Relaxed structures from a DFT study of an adatom of Pt on free-standing monolayer h-BN

They can include metastable forms and reference structures, such as a clean host or a free molecule. Learned potentials proposed many of the starting structures, and made any amorphous part.

A slab (B81N81Pt), relaxed in HSE06:
163
Lattice="22.4557 0 0 -11.2278 19.4472 0 0 0 16" pbc="T T F"
B 9.98 0 6.845
N 9.98 1.441 6.845
B 8.733 2.161 6.847
B 11.228 2.161 6.849
N 8.733 3.601 6.845
N 11.228 3.601 6.847
B 7.486 4.322 6.848
B 9.98 4.322 6.844
N 7.486 5.762 6.843
N 9.98 5.762 6.842
N 12.475 5.762 6.848
B 6.238 6.482 6.844
B 8.733 6.482 6.841
B 11.228 6.482 6.844
N 1.248 7.924 6.848
N 3.743 7.923 6.842
N 6.238 7.923 6.84
N 8.733 7.923 6.842
N 11.228 7.923 6.845
N 13.723 7.923 6.847
B -4.99 8.643 6.849
B -2.495 8.644 6.849
B 0 8.644 6.846
B 2.495 8.643 6.841
B 4.99 8.643 6.839
B 7.485 8.643 6.842
B 9.98 8.643 6.846
B 12.475 8.643 6.848
B 14.97 8.643 6.848
N -4.99 10.084 6.844
N -2.495 10.084 6.84
N 0 10.084 6.837
N 2.495 10.084 6.836
N 4.99 10.083 6.84
N 7.485 10.083 6.848
N 14.971 10.083 6.848
B -6.237 10.804 6.847
B -3.742 10.804 6.841
B -1.247 10.804 6.837
B 1.248 10.804 6.835
B 3.742 10.804 6.839
B 6.237 10.803 6.849
N -6.237 12.244 6.85
N -3.742 12.244 6.839
N -1.247 12.245 6.834
N 1.247 12.244 6.835
N 3.742 12.244 6.843
B -4.99 12.964 6.846
B -2.495 12.965 6.837
B 0 12.965 6.834
B 2.495 12.965 6.841
N -2.495 14.405 6.838
N 0 14.405 6.836
N 2.495 14.405 6.847
B -3.742 15.125 6.845
B -1.247 15.125 6.837
B 1.247 15.125 6.843
N -3.742 16.566 6.848
N -1.247 16.566 6.84
N 1.247 16.566 6.848
B -2.495 17.286 6.844
B 0 17.286 6.844
N -2.494 18.727 6.846
N 0 18.727 6.847
B 4.993 0 6.888
B 7.486 0 6.854
B 12.474 0 6.857
B 14.968 0 6.892
N 4.992 1.441 6.886
N 7.486 1.441 6.854
N 12.475 1.441 6.857
N 14.969 1.441 6.892
B 3.744 2.162 6.908
B 6.239 2.161 6.865
B 13.722 2.161 6.87
B 16.216 2.162 6.914
N -1.247 3.604 6.938
N 1.249 3.605 6.918
N 3.744 3.602 6.887
N 6.238 3.602 6.858
N 13.722 3.602 6.865
N 16.217 3.602 6.894
N 18.711 3.605 6.923
B -2.496 4.324 6.915
B 0.001 4.324 6.912
B 2.497 4.324 6.889
B 4.991 4.322 6.864
B 12.475 4.322 6.852
B 14.97 4.322 6.872
B 17.464 4.324 6.896
N -2.495 5.764 6.883
N 0 5.764 6.88
N 2.496 5.764 6.866
N 4.991 5.763 6.851
N 14.97 5.763 6.86
N 17.465 5.764 6.874
B -3.743 6.483 6.87
B -1.247 6.484 6.872
B 1.248 6.483 6.864
B 3.743 6.483 6.852
B 13.723 6.482 6.851
B 16.217 6.483 6.861
N -3.743 7.924 6.854
N -1.247 7.924 6.853
N 16.218 7.923 6.851
N 9.98 10.083 6.856
N 12.476 10.083 6.854
B 8.733 10.803 6.861
B 11.228 10.803 6.863
B 13.723 10.803 6.855
N 6.237 12.243 6.86
N 8.732 12.243 6.882
N 11.228 12.243 6.884
N 13.724 12.243 6.866
B -7.484 12.964 6.864
B 4.99 12.964 6.858
B 7.484 12.962 6.884
B 9.98 12.963 6.904
B 12.477 12.962 6.887
N -7.484 14.404 6.877
N -4.989 14.405 6.851
N 4.989 14.404 6.873
N 7.483 14.402 6.912
N 9.98 14.402 6.948
N 12.478 14.402 6.914
B -8.731 15.124 6.908
B -6.237 15.125 6.868
B 3.742 15.125 6.865
B 6.236 15.124 6.906
N -8.73 16.565 6.932
N -6.236 16.565 6.877
N 3.741 16.566 6.876
N 6.235 16.565 6.932
B -7.483 17.286 6.908
B -4.989 17.286 6.863
B 2.494 17.286 6.864
B 4.988 17.286 6.909
N -7.481 18.727 6.916
N -4.988 18.727 6.866
N 2.493 18.727 6.868
N 4.986 18.727 6.919
B 2.502 0 6.964
B 17.459 0 6.967
N 2.498 1.442 6.952
N 17.463 1.442 6.957
N 0.005 1.451 7.026
N 19.956 1.451 7.028
B -1.247 2.166 7.002
B 1.251 2.166 6.965
B 18.709 2.166 6.969
B 8.73 15.119 6.96
B 11.231 15.119 6.961
N 8.726 16.557 7.023
N 11.235 16.557 7.023
B -9.976 17.284 6.997
B 7.481 17.284 6.997
N -9.969 18.725 7.024
N 7.474 18.725 7.026
B 0.03 0.017 7.145
B 19.931 0.017 7.146
B 9.98 17.252 7.144
N 9.98 18.727 7.154
Pt 9.982 18.722 9.166

A slab (B81N81Pt), relaxed in HSE06:
163
Lattice="22.4557 0 0 -11.2278 19.4472 0 0 0 16" pbc="T T F"
B 7.486 0 0.022
B 9.981 0 0.008
B 12.475 0 0.004
B 14.97 0 0.013
B 17.464 0.001 0.043
N 4.992 1.442 0.042
N 7.486 1.441 0.019
N 9.981 1.441 0.005
N 12.475 1.441 0.001
N 14.97 1.441 0.01
N 17.464 1.442 0.032
B 3.745 2.163 0.048
B 6.239 2.161 0.027
B 8.733 2.161 0.01
B 11.228 2.161 0.001
B 13.723 2.161 0.004
B 16.217 2.161 0.018
B 18.711 2.163 0.04
N 3.744 3.603 0.042
N 6.238 3.602 0.024
N 8.733 3.601 0.009
N 11.228 3.601 0.001
N 13.723 3.601 0.003
N 16.218 3.602 0.016
N 18.712 3.603 0.034
B -2.495 4.323 0.043
B 2.496 4.323 0.048
B 4.991 4.323 0.033
B 7.486 4.322 0.016
B 9.981 4.321 0.005
B 12.475 4.321 0.002
B 14.97 4.322 0.01
B 17.465 4.323 0.026
N -2.495 5.763 0.045
N 2.495 5.763 0.05
N 4.99 5.763 0.034
N 7.485 5.762 0.017
N 9.98 5.762 0.006
N 12.476 5.762 0.004
N 14.971 5.762 0.012
N 17.466 5.763 0.028
B -3.743 6.483 0.039
B 3.743 6.483 0.043
B 6.238 6.482 0.026
B 8.733 6.482 0.012
B 11.228 6.482 0.006
B 13.723 6.482 0.009
B 16.218 6.482 0.021
N -3.742 7.923 0.042
N 3.743 7.923 0.045
N 6.237 7.922 0.028
N 8.733 7.922 0.015
N 11.228 7.922 0.011
N 13.723 7.922 0.013
N 16.219 7.922 0.024
B -4.99 8.643 0.034
B 4.99 8.643 0.036
B 7.485 8.642 0.022
B 9.98 8.642 0.016
B 12.476 8.642 0.016
B 14.971 8.642 0.02
N -4.989 10.083 0.036
N 4.99 10.083 0.036
N 7.484 10.082 0.025
N 9.98 10.082 0.027
N 12.476 10.082 0.027
N 14.972 10.082 0.025
B -6.237 10.803 0.032
B -3.742 10.804 0.042
B 3.742 10.804 0.041
B 6.237 10.803 0.03
B 8.732 10.801 0.03
B 11.228 10.802 0.04
B 13.724 10.801 0.031
N -6.236 12.243 0.036
N -3.742 12.244 0.04
N -1.247 12.244 0.046
N 1.247 12.244 0.045
N 3.742 12.244 0.037
N 6.236 12.243 0.032
N 8.73 12.241 0.045
N 13.726 12.241 0.047
B -7.483 12.963 0.048
B -4.989 12.964 0.037
B -2.494 12.964 0.039
B 0 12.965 0.041
B 2.495 12.964 0.037
B 4.989 12.964 0.033
B 7.484 12.963 0.044
N -4.988 14.405 0.036
N -2.494 14.405 0.032
N 0 14.405 0.031
N 2.494 14.405 0.028
N 4.988 14.404 0.03
B -3.741 15.125 0.031
B -1.247 15.125 0.027
B 1.247 15.125 0.025
B 3.741 15.125 0.025
B 6.235 15.125 0.043
N -3.74 16.566 0.026
N -1.247 16.566 0.018
N 1.247 16.566 0.015
N 3.741 16.566 0.019
N 6.233 16.566 0.044
B -4.987 17.287 0.037
B -2.494 17.286 0.019
B 0 17.286 0.013
B 2.494 17.286 0.013
B 4.987 17.287 0.028
N -4.988 18.727 0.036
N -2.494 18.727 0.014
N 0 18.727 0.006
N 2.494 18.727 0.008
N 4.989 18.727 0.026
B 0 0.005 0.123
B 2.499 0.006 0.096
B 4.992 0.001 0.053
B 19.957 0.006 0.089
N 0 1.444 0.076
N 2.497 1.445 0.064
N 19.959 1.445 0.058
B -1.248 2.163 0.061
B 1.248 2.163 0.064
N -1.248 3.603 0.051
N 1.248 3.603 0.054
B 0 4.323 0.053
N 0 5.763 0.055
B -1.247 6.483 0.053
B 1.248 6.483 0.054
N -1.247 7.923 0.056
N 1.248 7.923 0.057
B -2.495 8.643 0.05
B 0 8.643 0.058
B 2.495 8.643 0.052
N -2.495 10.084 0.05
N 0 10.084 0.057
N 2.495 10.084 0.05
B -1.247 10.804 0.052
B 1.247 10.804 0.051
N 11.228 12.241 0.071
B 9.977 12.958 0.08
B 12.478 12.958 0.082
N -7.482 14.404 0.063
N 7.483 14.404 0.057
N 9.973 14.396 0.13
N 12.483 14.396 0.133
B -8.728 15.123 0.114
B -6.235 15.125 0.05
B 8.728 15.123 0.109
N -8.721 16.564 0.138
N -6.233 16.566 0.053
N 8.721 16.564 0.132
B -7.478 17.287 0.09
B 7.479 17.287 0.082
N -9.976 18.737 0.143
N -7.482 18.728 0.084
N 7.483 18.728 0.075
N 9.976 18.737 0.14
B 11.228 15.091 0.25
N 11.228 16.566 0.261
B -9.951 17.303 0.256
B 9.951 17.303 0.253
Pt 11.225 16.561 2.275

A slab (B81N81Pt, charge -1, net moment 1 μB), relaxed in HSE06:
163
Lattice="22.4557 0 0 -11.2278 19.4472 0 0 0 16" pbc="T T F"
B 9.981 -0.001 6.947
N 9.981 1.44 6.949
B 9.981 4.321 6.95
N 9.981 5.762 6.948
B 8.732 6.483 6.949
N -3.742 7.925 6.947
N -1.247 7.926 6.943
N 1.248 7.925 6.942
N 3.742 7.924 6.944
N 6.237 7.923 6.948
B -4.989 8.643 6.943
B -2.495 8.643 6.936
B 0 8.644 6.933
B 2.494 8.643 6.937
B 4.989 8.644 6.946
N -4.989 10.084 6.931
N -2.495 10.085 6.918
N 0 10.085 6.917
N 2.494 10.084 6.928
N 4.989 10.084 6.947
B -6.237 10.805 6.942
B -3.742 10.804 6.922
B -1.247 10.804 6.914
B 1.247 10.804 6.921
B 3.742 10.805 6.94
N -6.235 12.243 6.947
N -3.741 12.244 6.919
N -1.247 12.245 6.908
N 1.247 12.244 6.919
N 3.741 12.244 6.948
B -4.99 12.965 6.936
B -2.495 12.965 6.914
B 0 12.965 6.915
B 2.495 12.965 6.938
N -4.987 14.404 6.943
N -2.494 14.405 6.918
N -0.001 14.405 6.919
N 2.493 14.404 6.948
B -3.742 15.125 6.934
B -1.247 15.125 6.921
B 1.248 15.125 6.938
N -3.74 16.565 6.943
N -1.247 16.565 6.929
N 1.246 16.565 6.949
B -2.495 17.286 6.938
B 0 17.286 6.942
N -2.494 18.726 6.945
N 0 18.726 6.949
N 9.98 18.727 6.937
B 7.484 -0.001 6.961
B 12.477 -0.001 6.969
N 4.991 1.44 7.011
N 7.486 1.44 6.963
N 12.475 1.44 6.971
N 14.97 1.44 7.025
B 3.736 2.157 7.037
B 6.234 2.159 6.982
B 8.732 2.16 6.953
B 11.229 2.16 6.958
B 13.727 2.159 6.993
N 1.249 3.608 7.043
N 3.743 3.602 7.01
N 6.238 3.601 6.972
N 8.733 3.601 6.951
N 11.228 3.601 6.955
N 13.723 3.601 6.983
N 16.218 3.602 7.024
B -2.494 4.322 7.034
B -0.001 4.322 7.029
B 2.491 4.32 7.011
B 4.986 4.319 6.981
B 7.483 4.32 6.957
B 12.478 4.32 6.964
B 14.975 4.319 6.993
B 17.47 4.32 7.023
N -2.495 5.767 6.992
N 0 5.767 6.987
N 2.495 5.765 6.977
N 4.99 5.763 6.962
N 7.485 5.762 6.95
N 12.476 5.762 6.957
N 14.971 5.763 6.972
N 17.466 5.765 6.987
B -3.741 6.482 6.976
B -1.247 6.483 6.974
B 1.246 6.482 6.969
B 3.741 6.482 6.96
B 6.236 6.482 6.952
B 11.229 6.483 6.952
B 13.725 6.482 6.96
B 16.22 6.482 6.97
N 8.733 7.923 6.954
N 11.228 7.923 6.956
N 13.724 7.923 6.954
N 16.219 7.924 6.951
B 7.485 8.645 6.956
B 9.981 8.646 6.963
B 12.476 8.645 6.96
B 14.972 8.644 6.951
N 7.485 10.084 6.97
N 9.98 10.084 6.981
N 12.476 10.084 6.972
N 14.972 10.084 6.951
B 6.237 10.806 6.968
B 8.733 10.809 6.991
B 11.228 10.809 6.992
B 13.724 10.806 6.969
N 6.235 12.243 6.987
N 8.732 12.244 7.023
N 11.229 12.244 7.023
N 13.726 12.243 6.986
B -7.484 12.966 6.975
B 4.99 12.966 6.977
B 7.485 12.969 7.023
B 12.476 12.969 7.022
N -7.481 14.403 6.991
N 4.986 14.403 6.997
B -8.732 15.127 7.034
B -6.237 15.125 6.974
B 3.743 15.125 6.981
B 6.237 15.127 7.04
N -6.233 16.564 6.988
N 3.738 16.564 6.997
B -7.486 17.285 7.029
B -4.991 17.285 6.97
B 2.496 17.285 6.979
B 4.991 17.285 7.041
N -7.479 18.725 7.043
N -4.988 18.726 6.978
N 2.493 18.726 6.989
B -6.241 19.445 7.012
B 3.746 19.445 7.025
N 2.497 1.442 7.084
N 17.464 1.442 7.101
N 0.003 1.456 7.137
N 19.958 1.456 7.146
B -1.248 2.161 7.116
B 1.239 2.159 7.094
B 16.225 2.157 7.052
B 18.722 2.159 7.107
N -1.247 3.611 7.052
N 18.712 3.608 7.054
B 9.98 12.973 7.05
N 7.48 14.401 7.056
N 9.98 14.403 7.098
N 12.481 14.402 7.052
B 8.731 15.134 7.107
B 11.23 15.134 7.105
N -8.725 16.561 7.051
N 6.23 16.561 7.061
N 8.721 16.556 7.148
N 11.24 16.556 7.144
B -9.98 17.286 7.115
B 7.485 17.286 7.125
N -9.966 18.721 7.136
N 4.984 18.725 7.058
N 7.471 18.721 7.15
B -8.739 19.441 7.094
B 6.244 19.441 7.109
B 11.22 19.442 7.244
B 9.981 17.297 7.254
B 8.742 19.442 7.257
Pt 9.979 18.728 9.092

A slab (B81N81Pt, charge -2), relaxed in HSE06:
163
Lattice="22.4557 0 0 -11.2278 19.4472 0 0 0 16" pbc="T T F"
N 9.98 18.727 6.914
B 7.484 -0.002 7.02
B 9.98 -0.001 7.008
B 12.477 -0.002 7.02
N 7.486 1.44 7.024
N 9.98 1.44 7.013
N 12.475 1.44 7.024
B 6.234 2.158 7.038
B 8.732 2.159 7.018
B 11.229 2.159 7.018
B 13.727 2.158 7.038
N 6.238 3.601 7.033
N 8.733 3.601 7.019
N 11.228 3.601 7.019
N 13.723 3.601 7.033
B 4.986 4.319 7.038
B 7.483 4.32 7.023
B 9.98 4.321 7.018
B 12.478 4.32 7.023
B 14.975 4.319 7.038
N -2.495 5.768 7.03
N 0 5.768 7.03
N 2.495 5.765 7.029
N 4.99 5.763 7.024
N 7.485 5.762 7.019
N 9.98 5.762 7.017
N 12.476 5.762 7.019
N 14.971 5.763 7.024
N 17.466 5.765 7.029
B -3.741 6.483 7.02
B -1.247 6.483 7.019
B 1.246 6.483 7.02
B 3.741 6.482 7.02
B 6.236 6.482 7.019
B 8.732 6.483 7.018
B 11.229 6.483 7.018
B 13.725 6.482 7.019
B 16.22 6.482 7.02
N -3.742 7.925 7.001
N -1.247 7.926 6.998
N 1.248 7.925 7.001
N 3.742 7.924 7.007
N 6.237 7.923 7.014
N 8.733 7.923 7.019
N 11.228 7.923 7.019
N 13.723 7.923 7.014
N 16.218 7.924 7.007
B -4.989 8.643 6.999
B -2.495 8.644 6.993
B 0 8.644 6.993
B 2.494 8.643 7
B 4.989 8.644 7.009
B 7.485 8.645 7.019
B 9.98 8.646 7.024
B 12.476 8.645 7.019
B 14.972 8.644 7.009
N -4.989 10.084 6.991
N -2.495 10.085 6.982
N 0 10.085 6.982
N 2.494 10.084 6.991
N 4.989 10.083 7.007
N 7.485 10.084 7.024
N 9.98 10.084 7.033
N 12.476 10.084 7.024
N 14.972 10.083 7.007
B -6.237 10.805 6.999
B -3.742 10.804 6.984
B -1.247 10.804 6.979
B 1.247 10.804 6.985
B 3.742 10.804 7
B 6.237 10.806 7.02
B 8.733 10.809 7.039
B 11.228 10.809 7.039
B 13.724 10.806 7.02
N -6.235 12.243 7.001
N -3.741 12.244 6.982
N -1.247 12.244 6.975
N 1.246 12.244 6.982
N 3.74 12.243 7.001
N 6.235 12.243 7.029
N 13.726 12.243 7.029
B -7.484 12.966 7.02
B -4.989 12.965 6.993
B -2.495 12.964 6.979
B 0 12.964 6.979
B 2.494 12.965 6.994
B 4.989 12.966 7.021
N -7.48 14.402 7.029
N -4.987 14.404 6.998
N -2.494 14.404 6.982
N -0.001 14.404 6.982
N 2.492 14.403 6.998
N 4.986 14.402 7.03
B -6.237 15.125 7.019
B -3.742 15.125 6.993
B -1.247 15.125 6.984
B 1.247 15.125 6.994
B 3.742 15.125 7.019
N -6.233 16.563 7.029
N -3.74 16.565 7.001
N -1.247 16.565 6.991
N 1.245 16.565 7.001
N 3.738 16.563 7.03
B -4.991 17.285 7.02
B -2.495 17.285 6.999
B 0 17.285 6.999
B 2.496 17.285 7.02
N -4.987 18.725 7.028
N -2.494 18.726 7.006
N -0.001 18.726 7.006
N 2.493 18.725 7.029
N 2.497 1.441 7.112
N 4.991 1.44 7.057
N 14.97 1.44 7.057
N 17.464 1.441 7.112
N 0.002 1.456 7.147
N 19.959 1.456 7.147
B -1.247 2.161 7.126
B 1.238 2.158 7.117
B 3.735 2.156 7.077
B 16.226 2.156 7.077
B 18.722 2.158 7.117
N -1.247 3.611 7.072
N 1.248 3.607 7.074
N 3.743 3.602 7.057
N 16.218 3.602 7.057
N 18.713 3.607 7.074
B -2.494 4.321 7.06
B -0.001 4.321 7.06
B 2.491 4.32 7.055
B 17.47 4.32 7.055
N 8.732 12.244 7.058
N 11.229 12.244 7.057
B 7.485 12.969 7.055
B 9.98 12.974 7.078
B 12.476 12.969 7.055
N 7.48 14.402 7.074
N 9.98 14.403 7.112
N 12.48 14.402 7.074
B -8.732 15.127 7.06
B 6.237 15.127 7.061
B 8.731 15.135 7.117
B 11.23 15.135 7.117
N -8.724 16.561 7.071
N 6.229 16.561 7.072
N 8.721 16.557 7.147
N 11.24 16.557 7.148
B -9.98 17.286 7.126
B -7.486 17.285 7.06
B 4.991 17.285 7.06
B 7.485 17.286 7.126
N -9.966 18.721 7.147
N -7.479 18.724 7.074
N 4.985 18.724 7.074
N 7.471 18.721 7.147
B -8.74 19.441 7.117
B -6.241 19.444 7.054
B 3.746 19.444 7.055
B 6.245 19.441 7.117
B 9.98 17.3 7.251
B 8.745 19.44 7.25
B 11.216 19.44 7.25
Pt 9.98 18.727 9.086

A slab (B81N81Pt, charge +1, net moment 1 μB), relaxed in r2SCAN+rVV10:
163
Lattice="22.4948 0 0 -11.2474 19.4811 0 0 0 16" pbc="T T F"
N 11.244 3.614 6.85
N 13.743 3.614 6.848
B 12.493 4.336 6.847
B 14.991 4.336 6.849
N 12.493 5.778 6.848
N 14.993 5.778 6.847
B 13.743 6.499 6.849
B 16.242 6.5 6.848
N -3.753 7.943 6.848
N -1.253 7.943 6.85
N 16.243 7.943 6.85
B -2.503 8.665 6.848
B -0.004 8.664 6.849
N -2.503 10.108 6.848
N -0.004 10.108 6.847
B -1.254 10.829 6.848
B 1.246 10.829 6.848
N 1.246 12.272 6.85
B 5.003 0.011 6.915
B 7.499 0.008 6.881
B 9.995 0.008 6.86
B 12.493 0.008 6.855
B 14.989 0.008 6.867
B 17.484 0.011 6.9
B 19.981 0.018 6.948
N -0.004 1.45 6.936
N 9.995 1.45 6.857
N 12.493 1.45 6.852
N 2.499 1.453 6.928
N 4.997 1.451 6.902
N 7.496 1.45 6.875
N 14.992 1.45 6.861
N 17.49 1.451 6.886
N 19.989 1.453 6.917
B -1.257 2.176 6.913
B 1.25 2.176 6.919
B 3.751 2.176 6.905
B 6.249 2.174 6.882
B 8.747 2.172 6.863
B 11.244 2.171 6.852
B 13.741 2.172 6.853
B 16.239 2.174 6.867
B 18.737 2.176 6.891
N -1.254 3.614 6.888
N 1.247 3.614 6.894
N 3.747 3.615 6.887
N 6.246 3.615 6.872
N 8.745 3.614 6.859
N 16.242 3.615 6.857
N 18.741 3.615 6.873
B -2.505 4.338 6.873
B -0.004 4.337 6.882
B 2.498 4.338 6.882
B 4.998 4.338 6.873
B 7.496 4.336 6.862
B 9.994 4.336 6.853
B 17.489 4.338 6.859
N -2.503 5.778 6.859
N -0.004 5.778 6.866
N 2.496 5.779 6.868
N 4.996 5.779 6.864
N 7.495 5.778 6.858
N 9.994 5.778 6.853
N 17.492 5.779 6.851
B -3.754 6.5 6.852
B -1.254 6.501 6.858
B 1.247 6.501 6.862
B 3.746 6.5 6.862
B 6.245 6.5 6.86
B 8.745 6.499 6.857
B 11.244 6.497 6.853
N 1.246 7.943 6.853
N 3.746 7.943 6.856
N 6.245 7.943 6.859
N 8.744 7.942 6.861
N 11.244 7.942 6.861
N 13.743 7.942 6.855
B -5.003 8.664 6.85
B 2.496 8.665 6.853
B 4.996 8.664 6.858
B 7.494 8.661 6.863
B 9.993 8.66 6.868
B 12.494 8.66 6.865
B 14.993 8.661 6.857
N -5.003 10.107 6.856
N 2.496 10.108 6.851
N 4.995 10.107 6.86
N 7.494 10.106 6.873
N 9.994 10.105 6.885
N 12.494 10.105 6.883
N 14.993 10.106 6.869
B -6.251 10.826 6.869
B -3.752 10.828 6.854
B 3.745 10.828 6.856
B 6.244 10.826 6.871
B 8.743 10.822 6.888
B 11.244 10.82 6.898
B 13.745 10.822 6.887
N -6.253 12.272 6.883
N -3.753 12.273 6.861
N -1.254 12.273 6.85
N 3.746 12.273 6.86
N 6.245 12.272 6.882
N 8.743 12.268 6.911
N 11.244 12.269 6.932
N 13.745 12.268 6.912
B -7.499 12.988 6.908
B -5.001 12.993 6.877
B -2.502 12.994 6.857
B -0.004 12.994 6.85
B 2.495 12.994 6.855
B 4.994 12.993 6.874
B 7.492 12.988 6.905
B 9.99 12.979 6.942
B 12.498 12.979 6.944
N -7.502 14.437 6.93
N -5.002 14.437 6.888
N -2.503 14.437 6.863
N -0.004 14.437 6.853
N 2.496 14.437 6.858
N 4.995 14.437 6.881
N 7.495 14.437 6.924
B -6.246 15.159 6.913
B -3.75 15.159 6.877
B -1.253 15.159 6.858
B 1.246 15.159 6.855
B 3.742 15.159 6.869
B 6.238 15.159 6.905
N -6.248 16.602 6.922
N -3.751 16.602 6.881
N -1.253 16.602 6.86
N 1.246 16.602 6.856
N 3.744 16.602 6.871
N 6.24 16.602 6.91
B -4.995 17.325 6.9
B -2.5 17.324 6.869
B -0.004 17.324 6.856
B 2.492 17.324 6.861
B 4.988 17.325 6.888
B 7.479 17.327 6.943
N -7.498 18.768 6.948
N -5 18.767 6.899
N -2.502 18.767 6.869
N -0.004 18.766 6.856
N 2.495 18.767 6.86
N 4.993 18.767 6.885
N 7.491 18.768 6.935
B -0.004 0.017 6.981
B 2.507 0.018 6.959
N 9.99 14.429 6.988
N 12.498 14.429 6.991
B -8.742 15.153 6.975
B 8.735 15.153 6.969
N -8.742 16.601 6.997
N 8.735 16.601 6.989
B -7.486 17.327 6.955
N -9.997 18.774 7.002
N 9.989 18.774 6.996
B 11.244 15.111 7.062
N 11.244 16.601 7.142
B -9.96 17.346 7.072
B 9.953 17.346 7.067
Pt 11.242 16.62 9.153

A slab (B81N81Pt, charge +1, net moment 1 μB), relaxed in rev-vdW-DF2:
163
Lattice="22.5838 0 0 -11.2919 19.5581 0 0 0 16" pbc="T T F"
B 10.038 0.001 6.842
B 12.546 0.001 6.841
N 10.038 1.449 6.841
N 12.546 1.449 6.84
B 8.785 2.174 6.845
B 11.292 2.173 6.839
B 13.799 2.174 6.844
N 8.783 3.622 6.842
N 11.292 3.622 6.838
N 13.801 3.622 6.841
N 16.309 3.623 6.85
B 7.529 4.346 6.844
B 10.037 4.346 6.839
B 12.547 4.346 6.839
B 15.055 4.346 6.843
N -2.51 5.795 6.846
N 0 5.795 6.848
N 2.51 5.795 6.847
N 5.019 5.795 6.843
N 7.528 5.795 6.841
N 10.037 5.794 6.841
N 12.546 5.794 6.841
N 15.056 5.795 6.841
N 17.565 5.795 6.842
B -3.765 6.519 6.84
B -1.256 6.52 6.842
B 1.256 6.52 6.842
B 3.765 6.519 6.841
B 6.273 6.519 6.841
B 8.783 6.518 6.843
B 11.292 6.517 6.844
B 13.8 6.518 6.842
B 16.31 6.519 6.84
N -3.764 7.968 6.836
N -1.255 7.968 6.833
N 1.255 7.968 6.833
N 3.764 7.968 6.836
N 6.273 7.968 6.842
N 8.783 7.967 6.849
N 13.801 7.967 6.849
N 16.311 7.968 6.841
B -5.019 8.692 6.839
B -2.509 8.693 6.833
B 0 8.692 6.831
B 2.509 8.693 6.833
B 5.019 8.692 6.839
B 7.528 8.689 6.849
B 15.056 8.689 6.849
N -5.019 10.141 6.844
N -2.51 10.141 6.832
N 0 10.141 6.828
N 2.51 10.141 6.832
N 5.019 10.141 6.843
B -3.764 10.864 6.839
B -1.255 10.866 6.829
B 1.255 10.866 6.829
B 3.764 10.864 6.838
N -3.764 12.315 6.845
N -1.255 12.315 6.831
N 1.255 12.315 6.831
N 3.764 12.315 6.843
B -2.508 13.039 6.839
B 0 13.038 6.831
B 2.508 13.039 6.837
N -2.509 14.488 6.843
N 0 14.488 6.833
N 2.509 14.488 6.841
B -1.254 15.213 6.838
B 1.254 15.213 6.837
N -1.254 16.661 6.84
N 1.254 16.661 6.839
B -2.506 17.386 6.849
B 0 17.385 6.838
B 2.506 17.386 6.847
N -2.508 18.834 6.85
N 0 18.834 6.839
N 2.508 18.834 6.848
B 5.026 0.004 6.899
B 7.531 0.001 6.861
B 15.052 0.001 6.859
B 17.558 0.004 6.896
B 20.065 0.01 6.948
N 0 1.449 6.926
N 7.529 1.449 6.856
N 15.055 1.449 6.854
N 2.512 1.452 6.912
N 5.021 1.45 6.882
N 17.563 1.45 6.88
N 20.072 1.452 6.91
B -1.258 2.178 6.903
B 1.258 2.178 6.904
B 3.768 2.177 6.885
B 6.276 2.176 6.862
B 16.308 2.176 6.86
B 18.815 2.177 6.883
N -1.255 3.622 6.875
N 1.255 3.622 6.875
N 3.765 3.623 6.865
N 6.274 3.623 6.852
N 18.818 3.623 6.864
B -2.511 4.348 6.861
B 0 4.347 6.866
B 2.511 4.348 6.862
B 5.021 4.348 6.852
B 17.563 4.348 6.851
N 11.292 7.967 6.854
B 10.036 8.689 6.859
B 12.547 8.689 6.86
N 7.527 10.139 6.861
N 10.037 10.139 6.879
N 12.547 10.139 6.879
N 15.056 10.139 6.861
B -6.272 10.863 6.858
B 6.272 10.863 6.857
B 8.781 10.86 6.881
B 11.292 10.858 6.896
B 13.802 10.86 6.881
N -6.273 12.314 6.871
N 6.273 12.314 6.87
N 8.781 12.31 6.906
N 11.292 12.31 6.935
N 13.803 12.31 6.907
B -7.526 13.034 6.9
B -5.018 13.038 6.861
B 5.018 13.038 6.86
B 7.526 13.034 6.898
B 10.033 13.026 6.946
B 12.551 13.026 6.947
N -7.528 14.487 6.922
N -5.018 14.488 6.871
N 5.018 14.488 6.869
N 7.528 14.487 6.921
B -6.268 15.213 6.9
B -3.761 15.212 6.858
B 3.761 15.212 6.855
B 6.268 15.213 6.898
N -6.269 16.661 6.909
N -3.762 16.661 6.862
N 3.762 16.661 6.859
N 6.269 16.661 6.906
B -7.515 17.388 6.948
B -5.013 17.387 6.883
B 5.013 17.387 6.88
B 7.515 17.388 6.946
N -7.524 18.836 6.938
N -5.016 18.835 6.881
N 5.016 18.835 6.878
N 7.525 18.836 6.935
B 0 0.009 6.98
B 2.518 0.01 6.95
N 10.032 14.479 7
N 12.552 14.479 7.001
B -8.775 15.207 6.978
B 8.775 15.207 6.976
N -8.772 16.661 7.002
N 8.772 16.661 7.001
N -10.032 18.843 7.004
N 10.032 18.843 7.003
B 11.292 15.166 7.095
B -9.998 17.408 7.096
B 9.998 17.408 7.095
N 11.292 16.661 7.158
Pt 11.294 16.652 9.172
